Relaxed structures from a DFT study of HF adsorbed on GaN(10-10), with one NH2 on each top Ga and one H on each top N

They can include metastable forms and reference structures, such as a clean host or a free molecule. Learned potentials proposed many of the starting structures, and made any amorphous part.

A slab (FGa48H37N60), relaxed in r2SCAN+rVV10 with the first 72 atoms held:
146
Lattice="10.8451 0 0 -4.9375 9.0948 0 0 0 31" pbc="T T F"
H 2.153 0.94 5
H 4.947 2.454 5.001
H 7.739 3.969 5
H -0.313 5.485 5.001
H 2.476 7.003 5
H 5.271 8.517 5.001
H 4.32 0.944 5.148
H 7.113 2.458 5.148
H -0.94 3.975 5.149
H 1.854 5.49 5.149
H 4.644 7.007 5.148
H -3.407 8.523 5.148
N 1.445 0.383 5.471
N 4.237 1.899 5.471
N 7.03 3.414 5.471
N -1.023 4.93 5.472
N 1.769 6.446 5.472
N 4.561 7.962 5.471
H 8.385 1.216 6.479
H 0.332 2.733 6.479
H 3.125 4.248 6.479
H 5.918 5.764 6.479
H -2.135 7.279 6.479
H 0.656 8.796 6.479
Ga 1.394 0.711 7.309
Ga 4.186 2.227 7.309
Ga 6.979 3.743 7.309
Ga -1.074 5.258 7.309
Ga 1.718 6.775 7.31
Ga 4.51 8.29 7.309
N 8.537 0.934 7.448
N 0.484 2.45 7.448
N 3.276 3.966 7.448
N 6.068 5.481 7.448
N -1.985 6.997 7.448
N 0.807 8.513 7.448
Ga 6.809 0.778 8.312
N 3.084 0.95 8.274
Ga -1.244 2.294 8.312
N 5.876 2.466 8.274
Ga 1.548 3.81 8.312
N 8.668 3.982 8.274
Ga 4.341 5.326 8.312
N 0.615 5.498 8.275
Ga -3.712 6.841 8.312
N 3.407 7.013 8.274
Ga -0.92 8.357 8.312
N 6.199 8.529 8.274
N 7.122 0.198 10.128
Ga 2.789 1.514 10.105
N -0.93 1.714 10.127
Ga 5.582 3.03 10.106
N 1.862 3.23 10.127
Ga 8.374 4.546 10.106
N 4.654 4.745 10.127
Ga 0.321 6.062 10.106
N -3.399 6.261 10.127
Ga 3.113 7.577 10.106
N -0.607 7.777 10.128
Ga 5.905 9.093 10.105
Ga 5.421 0.001 11.048
N 1.697 0.198 11.031
Ga 8.213 1.517 11.047
N 4.489 1.714 11.031
Ga 0.16 3.033 11.048
N 7.282 3.229 11.032
Ga 2.952 4.549 11.048
N -0.771 4.745 11.031
Ga 5.745 6.064 11.048
N 2.021 6.261 11.031
Ga -2.309 7.58 11.048
N 4.813 7.777 11.031
Ga 1.395 0.758 12.864
N 8.515 0.95 12.873
Ga 4.189 2.274 12.865
N 0.467 2.471 12.875
Ga 6.971 3.788 12.862
N 3.261 3.988 12.875
Ga -1.074 5.307 12.862
N 6.046 5.503 12.879
Ga 1.719 6.825 12.864
N -2.005 7.019 12.878
Ga 4.51 8.335 12.864
N 0.788 8.537 12.879
Ga 6.817 0.759 13.806
N 3.095 0.955 13.788
Ga 9.603 2.271 13.779
N 5.883 2.472 13.796
Ga 1.561 3.797 13.786
N 8.675 3.982 13.768
Ga 4.349 5.305 13.807
N 0.628 5.507 13.782
Ga 7.142 6.816 13.804
N 3.421 7.019 13.789
Ga -0.911 8.336 13.804
N -4.632 8.531 13.787
Ga 10.833 0.001 15.604
N 7.13 0.2 15.633
Ga 2.795 1.531 15.605
N 9.914 1.699 15.607
Ga 5.577 3.057 15.622
N 1.871 3.229 15.62
Ga 8.365 4.561 15.588
N 4.643 4.748 15.636
Ga 0.31 6.097 15.605
N 7.443 6.257 15.633
Ga 3.105 7.593 15.61
N -0.612 7.788 15.633
N -0.753 4.728 16.42
N 1.711 0.177 16.484
N 4.508 1.691 16.494
Ga 0.157 3.031 16.458
N 7.308 3.202 16.472
N 2.029 6.243 16.481
N 4.832 7.741 16.497
Ga 8.231 1.488 16.588
Ga 2.963 4.535 16.599
Ga 5.775 6.016 16.617
Ga -2.286 7.536 16.613
Ga 0.51 9.056 16.609
H 1.565 0.473 17.449
H 4.307 1.998 17.449
H 7.161 3.532 17.43
H -1.005 4.852 17.425
H 1.833 6.638 17.412
H 4.672 8.106 17.439
N 6.018 5.319 18.345
N 0.874 8.406 18.332
N 8.675 0.984 18.355
N 0.268 2.689 18.398
N 3.107 3.937 18.389
N -1.957 7.226 18.424
H -0.1 1.767 18.64
H 8.085 0.23 18.693
H 4.085 3.972 18.675
H 6.984 5.349 18.665
H -1.832 6.25 18.701
H 0.004 7.989 18.681
H 1.215 2.835 18.756
H -0.451 3.394 18.789
F -1.657 4.299 18.87
H 6.056 0.042 18.992
H 8.533 1.765 18.992
H 2.636 4.578 19.023
H -2.677 7.602 19.03
H 5.468 5.777 19.063

A slab (FGa48H37N60), relaxed in r2SCAN+rVV10 with the first 72 atoms held:
146
Lattice="10.8451 0 0 -4.9375 9.0948 0 0 0 31" pbc="T T F"
H 2.153 0.94 5
H 4.947 2.454 5.001
H 7.739 3.969 5
H -0.313 5.485 5.001
H 2.476 7.003 5
H 5.271 8.517 5.001
H 4.32 0.944 5.148
H 7.113 2.458 5.148
H -0.94 3.975 5.149
H 1.854 5.49 5.149
H 4.644 7.007 5.148
H -3.407 8.523 5.148
N 1.445 0.383 5.471
N 4.237 1.899 5.471
N 7.03 3.414 5.471
N -1.023 4.93 5.472
N 1.769 6.446 5.472
N 4.561 7.962 5.471
H 8.385 1.216 6.479
H 0.332 2.733 6.479
H 3.125 4.248 6.479
H 5.918 5.764 6.479
H -2.135 7.279 6.479
H 0.656 8.796 6.479
Ga 1.394 0.711 7.309
Ga 4.186 2.227 7.309
Ga 6.979 3.743 7.309
Ga -1.074 5.258 7.309
Ga 1.718 6.775 7.31
Ga 4.51 8.29 7.309
N 8.537 0.934 7.448
N 0.484 2.45 7.448
N 3.276 3.966 7.448
N 6.068 5.481 7.448
N -1.985 6.997 7.448
N 0.807 8.513 7.448
Ga 6.809 0.778 8.312
N 3.084 0.95 8.274
Ga -1.244 2.294 8.312
N 5.876 2.466 8.274
Ga 1.548 3.81 8.312
N 8.668 3.982 8.274
Ga 4.341 5.326 8.312
N 0.615 5.498 8.275
Ga -3.712 6.841 8.312
N 3.407 7.013 8.274
Ga -0.92 8.357 8.312
N 6.199 8.529 8.274
N 7.122 0.198 10.128
Ga 2.789 1.514 10.105
N -0.93 1.714 10.127
Ga 5.582 3.03 10.106
N 1.862 3.23 10.127
Ga 8.374 4.546 10.106
N 4.654 4.745 10.127
Ga 0.321 6.062 10.106
N -3.399 6.261 10.127
Ga 3.113 7.577 10.106
N -0.607 7.777 10.128
Ga 5.905 9.093 10.105
Ga 5.421 0.001 11.048
N 1.697 0.198 11.031
Ga 8.213 1.517 11.047
N 4.489 1.714 11.031
Ga 0.16 3.033 11.048
N 7.282 3.229 11.032
Ga 2.952 4.549 11.048
N -0.771 4.745 11.031
Ga 5.745 6.064 11.048
N 2.021 6.261 11.031
Ga -2.309 7.58 11.048
N 4.813 7.777 11.031
Ga 1.395 0.76 12.862
N 8.515 0.955 12.878
Ga 4.188 2.278 12.864
N 0.464 2.472 12.879
Ga 6.979 3.787 12.864
N 3.257 3.99 12.879
Ga -1.073 5.305 12.864
N 6.046 5.497 12.873
Ga 1.72 6.822 12.866
N -2.002 7.019 12.875
Ga 4.503 8.336 12.862
N 0.792 8.535 12.875
Ga 6.817 0.757 13.807
N 3.097 0.959 13.782
Ga 9.611 2.268 13.804
N 5.889 2.472 13.789
Ga 1.558 3.788 13.805
N -2.163 3.983 13.787
Ga 4.348 5.307 13.806
N 0.626 5.503 13.788
Ga 7.135 6.818 13.779
N 3.415 7.02 13.797
Ga -0.908 8.344 13.786
N 6.206 8.529 13.768
Ga 10.834 0.013 15.588
N 7.112 0.201 15.636
Ga 2.779 1.549 15.605
N 9.912 1.71 15.633
Ga 5.574 3.046 15.61
N 1.856 3.241 15.633
Ga 8.365 4.548 15.604
N 4.661 4.748 15.633
Ga 0.327 6.078 15.605
N 7.445 6.246 15.607
Ga 3.109 7.605 15.623
N -0.597 7.777 15.62
N 1.716 0.18 16.421
N 4.498 1.696 16.481
N 7.301 3.193 16.497
N -0.757 4.725 16.485
N 2.039 6.239 16.494
Ga -2.311 7.578 16.458
N 4.839 7.75 16.472
Ga 8.244 1.469 16.617
Ga 0.183 2.989 16.613
Ga 2.979 4.509 16.608
Ga 5.762 6.036 16.589
Ga 0.495 9.082 16.599
H 1.464 0.303 17.426
H 4.303 2.09 17.412
H 7.14 3.559 17.439
H -0.903 5.02 17.45
H 1.839 6.545 17.449
H 4.694 8.081 17.431
N 8.488 0.773 18.345
N 3.341 3.861 18.332
N 0.51 2.676 18.425
N 6.206 5.531 18.355
N -2.201 7.234 18.397
N 0.638 8.483 18.389
H -2.57 6.312 18.639
H 9.452 0.807 18.669
H 0.637 1.699 18.701
H 2.472 3.442 18.681
H 5.614 4.778 18.694
H 1.616 8.517 18.674
H -1.255 7.38 18.757
H -2.921 7.938 18.789
F -4.127 8.841 18.871
H 5.106 0.03 19.023
H -0.213 3.048 19.03
H 3.585 4.593 18.992
H 6.065 6.313 18.992
H 7.933 1.228 19.062

A slab (FGa48H37N60), relaxed in r2SCAN+rVV10 with the first 72 atoms held:
146
Lattice="10.8451 0 0 -4.9375 9.0948 0 0 0 31" pbc="T T F"
H 2.153 0.94 5
H 4.947 2.454 5.001
H 7.739 3.969 5
H -0.313 5.485 5.001
H 2.476 7.003 5
H 5.271 8.517 5.001
H 4.32 0.944 5.148
H 7.113 2.458 5.148
H -0.94 3.975 5.149
H 1.854 5.49 5.149
H 4.644 7.007 5.148
H -3.407 8.523 5.148
N 1.445 0.383 5.471
N 4.237 1.899 5.471
N 7.03 3.414 5.471
N -1.023 4.93 5.472
N 1.769 6.446 5.472
N 4.561 7.962 5.471
H 8.385 1.216 6.479
H 0.332 2.733 6.479
H 3.125 4.248 6.479
H 5.918 5.764 6.479
H -2.135 7.279 6.479
H 0.656 8.796 6.479
Ga 1.394 0.711 7.309
Ga 4.186 2.227 7.309
Ga 6.979 3.743 7.309
Ga -1.074 5.258 7.309
Ga 1.718 6.775 7.31
Ga 4.51 8.29 7.309
N 8.537 0.934 7.448
N 0.484 2.45 7.448
N 3.276 3.966 7.448
N 6.068 5.481 7.448
N -1.985 6.997 7.448
N 0.807 8.513 7.448
Ga 6.809 0.778 8.312
N 3.084 0.95 8.274
Ga -1.244 2.294 8.312
N 5.876 2.466 8.274
Ga 1.548 3.81 8.312
N 8.668 3.982 8.274
Ga 4.341 5.326 8.312
N 0.615 5.498 8.275
Ga -3.712 6.841 8.312
N 3.407 7.013 8.274
Ga -0.92 8.357 8.312
N 6.199 8.529 8.274
N 7.122 0.198 10.128
Ga 2.789 1.514 10.105
N -0.93 1.714 10.127
Ga 5.582 3.03 10.106
N 1.862 3.23 10.127
Ga 8.374 4.546 10.106
N 4.654 4.745 10.127
Ga 0.321 6.062 10.106
N -3.399 6.261 10.127
Ga 3.113 7.577 10.106
N -0.607 7.777 10.128
Ga 5.905 9.093 10.105
Ga 5.421 0.001 11.048
N 1.697 0.198 11.031
Ga 8.213 1.517 11.047
N 4.489 1.714 11.031
Ga 0.16 3.033 11.048
N 7.282 3.229 11.032
Ga 2.952 4.549 11.048
N -0.771 4.745 11.031
Ga 5.745 6.064 11.048
N 2.021 6.261 11.031
Ga -2.309 7.58 11.048
N 4.813 7.777 11.031
Ga 1.396 0.76 12.863
N 8.518 0.954 12.879
Ga 4.182 2.274 12.865
N 0.465 2.471 12.878
Ga 6.979 3.791 12.862
N 3.253 3.986 12.876
Ga -1.072 5.306 12.863
N 6.048 5.502 12.875
Ga 1.718 6.822 12.863
N -2.002 7.018 12.875
Ga 4.511 8.336 12.865
N 0.786 8.534 12.877
Ga 6.815 0.753 13.793
N 3.092 0.958 13.794
Ga -1.229 2.268 13.8
N 5.89 2.468 13.781
Ga 1.555 3.787 13.806
N 8.683 3.98 13.78
Ga 4.344 5.308 13.794
N 0.629 5.504 13.785
Ga -3.704 6.824 13.793
N 3.413 7.022 13.79
Ga -0.916 8.34 13.799
N -4.631 8.538 13.777
N 7.11 0.199 15.635
Ga 2.768 1.534 15.62
N 9.914 1.701 15.643
Ga 5.563 3.053 15.591
N 1.842 3.226 15.633
Ga -2.473 4.574 15.591
N 4.641 4.739 15.615
Ga 0.311 6.082 15.602
N 7.447 6.258 15.612
Ga 3.112 7.594 15.618
N -0.608 7.781 15.625
Ga 5.908 9.089 15.609
N 4.832 7.732 16.448
N 1.719 0.162 16.487
Ga 8.215 1.508 16.523
N 4.501 1.703 16.479
N 7.294 3.214 16.476
N -0.758 4.727 16.472
N 2.034 6.237 16.488
Ga 0.161 3.01 16.619
Ga 2.966 4.501 16.594
Ga 5.757 6.021 16.566
Ga -2.295 7.532 16.593
Ga 0.47 9.077 16.582
H 4.309 2.094 17.411
H 7.122 3.599 17.411
H -0.946 5.119 17.403
H 1.88 6.551 17.447
H 4.861 8.056 17.433
H 1.478 0.406 17.452
N 3.288 3.839 18.324
N 6.105 5.421 18.319
N -1.913 6.848 18.307
N 8.344 0.976 18.412
N 0.458 2.581 18.41
N 0.81 8.637 18.397
H 7.552 0.342 18.619
H 9.288 0.472 18.621
H 2.458 3.313 18.614
H 5.419 4.73 18.61
H -2.679 6.238 18.595
H 0.365 7.755 18.644
H 0.215 1.633 18.7
F 5.626 8.902 18.716
H 5.32 0.223 19.02
H 8.284 1.774 19.038
H 3.425 4.561 19.024
H 6.044 6.188 18.984
H -1.861 7.57 19.018
H 0.074 3.235 19.08

A slab (FGa48H37N60), relaxed in r2SCAN+rVV10 with the first 72 atoms held:
146
Lattice="10.8451 0 0 -4.9375 9.0948 0 0 0 31" pbc="T T F"
H 2.153 0.94 5
H 4.947 2.454 5.001
H 7.739 3.969 5
H -0.313 5.485 5.001
H 2.476 7.003 5
H 5.271 8.517 5.001
H 4.32 0.944 5.148
H 7.113 2.458 5.148
H -0.94 3.975 5.149
H 1.854 5.49 5.149
H 4.644 7.007 5.148
H -3.407 8.523 5.148
N 1.445 0.383 5.471
N 4.237 1.899 5.471
N 7.03 3.414 5.471
N -1.023 4.93 5.472
N 1.769 6.446 5.472
N 4.561 7.962 5.471
H 8.385 1.216 6.479
H 0.332 2.733 6.479
H 3.125 4.248 6.479
H 5.918 5.764 6.479
H -2.135 7.279 6.479
H 0.656 8.796 6.479
Ga 1.394 0.711 7.309
Ga 4.186 2.227 7.309
Ga 6.979 3.743 7.309
Ga -1.074 5.258 7.309
Ga 1.718 6.775 7.31
Ga 4.51 8.29 7.309
N 8.537 0.934 7.448
N 0.484 2.45 7.448
N 3.276 3.966 7.448
N 6.068 5.481 7.448
N -1.985 6.997 7.448
N 0.807 8.513 7.448
Ga 6.809 0.778 8.312
N 3.084 0.95 8.274
Ga -1.244 2.294 8.312
N 5.876 2.466 8.274
Ga 1.548 3.81 8.312
N 8.668 3.982 8.274
Ga 4.341 5.326 8.312
N 0.615 5.498 8.275
Ga -3.712 6.841 8.312
N 3.407 7.013 8.274
Ga -0.92 8.357 8.312
N 6.199 8.529 8.274
N 7.122 0.198 10.128
Ga 2.789 1.514 10.105
N -0.93 1.714 10.127
Ga 5.582 3.03 10.106
N 1.862 3.23 10.127
Ga 8.374 4.546 10.106
N 4.654 4.745 10.127
Ga 0.321 6.062 10.106
N -3.399 6.261 10.127
Ga 3.113 7.577 10.106
N -0.607 7.777 10.128
Ga 5.905 9.093 10.105
Ga 5.421 0.001 11.048
N 1.697 0.198 11.031
Ga 8.213 1.517 11.047
N 4.489 1.714 11.031
Ga 0.16 3.033 11.048
N 7.282 3.229 11.032
Ga 2.952 4.549 11.048
N -0.771 4.745 11.031
Ga 5.745 6.064 11.048
N 2.021 6.261 11.031
Ga -2.309 7.58 11.048
N 4.813 7.777 11.031
Ga 1.395 0.757 12.865
N 8.516 0.955 12.876
Ga 4.189 2.276 12.863
N 0.465 2.47 12.88
Ga 6.975 3.789 12.866
N 3.257 3.987 12.878
Ga -1.074 5.307 12.861
N 6.046 5.502 12.876
Ga 1.72 6.822 12.863
N -2.006 7.018 12.875
Ga 4.51 8.338 12.863
N 0.791 8.534 12.875
Ga 6.814 0.76 13.799
N 3.098 0.959 13.777
Ga 9.607 2.269 13.793
N 5.884 2.473 13.795
Ga 1.563 3.784 13.8
N -2.163 3.984 13.781
Ga 4.348 5.303 13.806
N 0.63 5.496 13.78
Ga 7.136 6.824 13.795
N 3.421 7.02 13.786
Ga -0.912 8.34 13.793
N 6.205 8.538 13.79
Ga -0.004 0.015 15.617
N 7.122 0.202 15.626
Ga 2.793 1.51 15.609
N 9.903 1.714 15.635
Ga 5.56 3.049 15.621
N 1.862 3.217 15.644
Ga 8.355 4.568 15.592
N 4.634 4.742 15.633
Ga 0.319 6.09 15.591
N 7.434 6.254 15.615
Ga 3.104 7.598 15.603
N -0.607 7.773 15.612
N 1.717 0.153 16.448
N 4.511 1.677 16.488
Ga 0.162 3.023 16.523
N 7.293 3.219 16.479
N -0.759 4.73 16.476
N 2.034 6.244 16.472
N 4.827 7.752 16.488
Ga 8.2 1.499 16.583
Ga 2.953 4.526 16.62
Ga 5.758 6.016 16.593
Ga -2.296 7.537 16.566
Ga 0.498 9.046 16.593
H 1.746 0.477 17.433
H 7.101 3.61 17.411
H -0.93 5.114 17.411
H 1.845 6.635 17.404
H 4.676 8.064 17.449
H 4.268 1.921 17.453
N 6.079 5.355 18.324
N -1.951 6.942 18.321
N 0.878 8.362 18.308
N 8.542 1.065 18.399
N 0.291 2.494 18.414
N 3.251 4.101 18.411
H 8.103 0.182 18.649
H -0.503 1.861 18.622
H 1.234 1.989 18.622
H 5.248 4.83 18.614
H -2.636 6.251 18.614
H 0.111 7.753 18.595
F 2.514 1.329 18.717
H 3.009 3.155 18.706
H 8.109 1.746 19.02
H 0.233 3.292 19.039
H 6.218 6.076 19.025
H -2.013 7.711 18.984
H 0.929 9.085 19.018
H 2.874 4.76 19.081

A slab (Ga48H36N60), relaxed in r2SCAN+rVV10 with the first 72 atoms held:
144
Lattice="10.8451 0 0 -4.9375 9.0948 0 0 0 31" pbc="T T F"
H 2.153 0.94 5
H 4.947 2.454 5.001
H 7.739 3.969 5
H -0.313 5.485 5.001
H 2.476 7.003 5
H 5.271 8.517 5.001
H 4.32 0.944 5.148
H 7.113 2.458 5.148
H -0.94 3.975 5.149
H 1.854 5.49 5.149
H 4.644 7.007 5.148
H -3.407 8.523 5.148
N 1.445 0.383 5.471
N 4.237 1.899 5.471
N 7.03 3.414 5.471
N -1.023 4.93 5.472
N 1.769 6.446 5.472
N 4.561 7.962 5.471
H 8.385 1.216 6.479
H 0.332 2.733 6.479
H 3.125 4.248 6.479
H 5.918 5.764 6.479
H -2.135 7.279 6.479
H 0.656 8.796 6.479
Ga 1.394 0.711 7.309
Ga 4.186 2.227 7.309
Ga 6.979 3.743 7.309
Ga -1.074 5.258 7.309
Ga 1.718 6.775 7.31
Ga 4.51 8.29 7.309
N 8.537 0.934 7.448
N 0.484 2.45 7.448
N 3.276 3.966 7.448
N 6.068 5.481 7.448
N -1.985 6.997 7.448
N 0.807 8.513 7.448
Ga 6.809 0.778 8.312
N 3.084 0.95 8.274
Ga -1.244 2.294 8.312
N 5.876 2.466 8.274
Ga 1.548 3.81 8.312
N 8.668 3.982 8.274
Ga 4.341 5.326 8.312
N 0.615 5.498 8.275
Ga -3.712 6.841 8.312
N 3.407 7.013 8.274
Ga -0.92 8.357 8.312
N 6.199 8.529 8.274
N 7.122 0.198 10.128
Ga 2.789 1.514 10.105
N -0.93 1.714 10.127
Ga 5.582 3.03 10.106
N 1.862 3.23 10.127
Ga 8.374 4.546 10.106
N 4.654 4.745 10.127
Ga 0.321 6.062 10.106
N -3.399 6.261 10.127
Ga 3.113 7.577 10.106
N -0.607 7.777 10.128
Ga 5.905 9.093 10.105
Ga 5.421 0.001 11.048
N 1.697 0.198 11.031
Ga 8.213 1.517 11.047
N 4.489 1.714 11.031
Ga 0.16 3.033 11.048
N 7.282 3.229 11.032
Ga 2.952 4.549 11.048
N -0.771 4.745 11.031
Ga 5.745 6.064 11.048
N 2.021 6.261 11.031
Ga -2.309 7.58 11.048
N 4.813 7.777 11.031
Ga 1.395 0.759 12.862
N 8.515 0.954 12.877
Ga 4.187 2.274 12.864
N 0.464 2.471 12.876
Ga 6.978 3.791 12.862
N 3.257 3.987 12.876
Ga -1.074 5.307 12.863
N 6.048 5.502 12.876
Ga 1.718 6.824 12.863
N -2.004 7.019 12.878
Ga 4.51 8.339 12.864
N 0.787 8.535 12.88
Ga 6.817 0.757 13.803
N 3.095 0.955 13.784
Ga 9.609 2.272 13.798
N 5.89 2.471 13.786
Ga 1.557 3.788 13.798
N 8.68 3.986 13.781
Ga 4.348 5.305 13.799
N 0.628 5.504 13.783
Ga 7.138 6.822 13.798
N 3.419 7.02 13.788
Ga -0.914 8.337 13.802
N -4.634 8.535 13.783
Ga -0.002 0.015 15.604
N 7.117 0.194 15.639
Ga 2.776 1.53 15.604
N 9.909 1.707 15.623
Ga 5.574 3.055 15.603
N 1.854 3.228 15.624
Ga 8.362 4.566 15.597
N 4.644 4.747 15.628
Ga 0.32 6.083 15.6
N 7.435 6.259 15.622
Ga 3.109 7.594 15.608
N -0.606 7.777 15.634
N 1.721 0.159 16.479
N 4.5 1.701 16.466
N 7.303 3.204 16.486
N -0.75 4.714 16.461
N 2.039 6.239 16.491
N 4.835 7.752 16.481
Ga 8.226 1.482 16.589
Ga 0.172 2.989 16.584
Ga 2.959 4.509 16.593
Ga 5.755 6.025 16.589
Ga -2.286 7.529 16.594
Ga 0.489 9.075 16.586
H 1.558 0.505 17.43
H 4.333 2.052 17.415
H 7.12 3.584 17.421
H -0.956 5.05 17.404
H 1.833 6.601 17.429
H 4.682 8.116 17.426
N 8.592 0.854 18.335
N 0.49 2.37 18.331
N 3.278 3.874 18.338
N 6.078 5.384 18.33
N -2.061 7.009 18.379
N 0.726 8.527 18.38
H 8.001 0.076 18.608
H -0.216 1.689 18.604
H 2.584 3.174 18.595
H 5.349 4.731 18.611
H -2.665 6.242 18.656
H -1.123 6.798 18.693
H -0.181 8.422 18.829
H 6.119 0.166 18.914
H 0.495 3.088 19.047
H 6.122 6.101 19.047
H 8.498 1.551 19.067
H 3.245 4.588 19.058
